Relaxed structures: Fm-3m Cu(100) on Fm-3m Pd(100)

5 cells of Cu(100) on 4 of Pd(100), with [031] along [011]; the film is strained by −2.3% and −2.3% in the plane and +2.9% along its normal. The learned potential PET-MAD placed the film on the substrate, for up to three pairs of terminations. DFT then relaxed up to 6 Å on each side of the interface, with the rest of the substrate held and the rest of the film rigid, and the same atoms of each slab alone.

The interface (Cu35Pd24), relaxed in r2SCAN+rVV10:
59
Lattice="5.5115 0 0 0 5.5115 0 0 0 35.84" pbc="T T F"
Pd 1.38 1.379 6.607
Pd 4.136 1.379 6.607
Pd 1.38 4.134 6.607
Pd 4.136 4.134 6.607
Pd 0.001 0 8.527
Pd 2.757 0 8.527
Pd 0.001 2.756 8.527
Pd 2.757 2.756 8.527
Pd 1.379 1.379 10.458
Pd 4.135 1.379 10.458
Pd 1.379 4.135 10.458
Pd 4.135 4.135 10.458
Pd 2.759 2.76 12.385
Pd 5.509 2.759 12.385
Pd 2.76 5.51 12.385
Pd 5.511 5.509 12.385
Pd 4.135 1.378 14.249
Pd 1.379 4.134 14.249
Pd 1.379 1.378 14.402
Pd 4.135 4.134 14.462
Pd 3.082 0.387 16.43
Pd 5.188 2.369 16.43
Pd 2.37 3.081 16.43
Pd 0.388 5.187 16.43
Cu 1.379 1.377 18.256
Cu 4.654 0.297 18.463
Cu 3.615 2.457 18.463
Cu 0.299 3.614 18.463
Cu 2.459 4.652 18.463
Cu 3.013 0.823 20.246
Cu 5.257 1.93 20.246
Cu 1.933 3.011 20.246
Cu 0.826 5.255 20.246
Cu 4.135 4.132 20.251
Cu 4.683 0.276 22.079
Cu 1.379 1.377 22.089
Cu 3.587 2.477 22.079
Cu 0.279 3.584 22.079
Cu 2.48 4.681 22.079
Cu 3.033 0.826 23.911
Cu 5.237 1.928 23.911
Cu 1.93 3.03 23.911
Cu 4.135 4.132 23.911
Cu 0.828 5.235 23.911
Cu 4.686 0.276 25.721
Cu 1.379 1.378 25.721
Cu 3.584 2.48 25.721
Cu 0.277 3.583 25.721
Cu 2.482 4.685 25.721
Cu 3.031 0.825 27.545
Cu 5.236 1.927 27.545
Cu 1.929 3.03 27.545
Cu 4.133 4.132 27.545
Cu 0.827 5.234 27.545
Cu 4.684 0.274 29.32
Cu 1.377 1.376 29.32
Cu 3.582 2.479 29.32
Cu 0.275 3.581 29.32
Cu 2.479 4.683 29.32

The strained slab of Fm-3m Cu(100) alone (Cu35), relaxed in r2SCAN+rVV10:
35
Lattice="5.5115 0 0 0 5.5115 0 0 0 24" pbc="T T F"
Cu 4.686 0.272 6.544
Cu 1.38 1.375 6.544
Cu 3.584 2.477 6.544
Cu 0.277 3.579 6.545
Cu 2.482 4.681 6.545
Cu 3.033 0.823 8.333
Cu 5.238 1.926 8.333
Cu 1.931 3.028 8.333
Cu 4.136 4.13 8.334
Cu 0.829 5.233 8.333
Cu 4.687 0.272 10.169
Cu 1.38 1.374 10.169
Cu 3.585 2.477 10.169
Cu 0.278 3.579 10.169
Cu 2.482 4.681 10.169
Cu 3.034 0.823 12.002
Cu 5.238 1.925 12.002
Cu 1.932 3.027 12.002
Cu 4.136 4.13 12.002
Cu 0.829 5.232 12.002
Cu 4.688 0.273 13.811
Cu 1.381 1.375 13.811
Cu 3.585 2.478 13.811
Cu 0.278 3.58 13.811
Cu 2.483 4.682 13.811
Cu 3.032 0.822 15.636
Cu 5.237 1.925 15.636
Cu 1.93 3.027 15.636
Cu 4.135 4.129 15.636
Cu 0.828 5.232 15.636
Cu 4.685 0.271 17.411
Cu 1.378 1.374 17.411
Cu 3.583 2.476 17.411
Cu 0.276 3.578 17.411
Cu 2.481 4.681 17.411
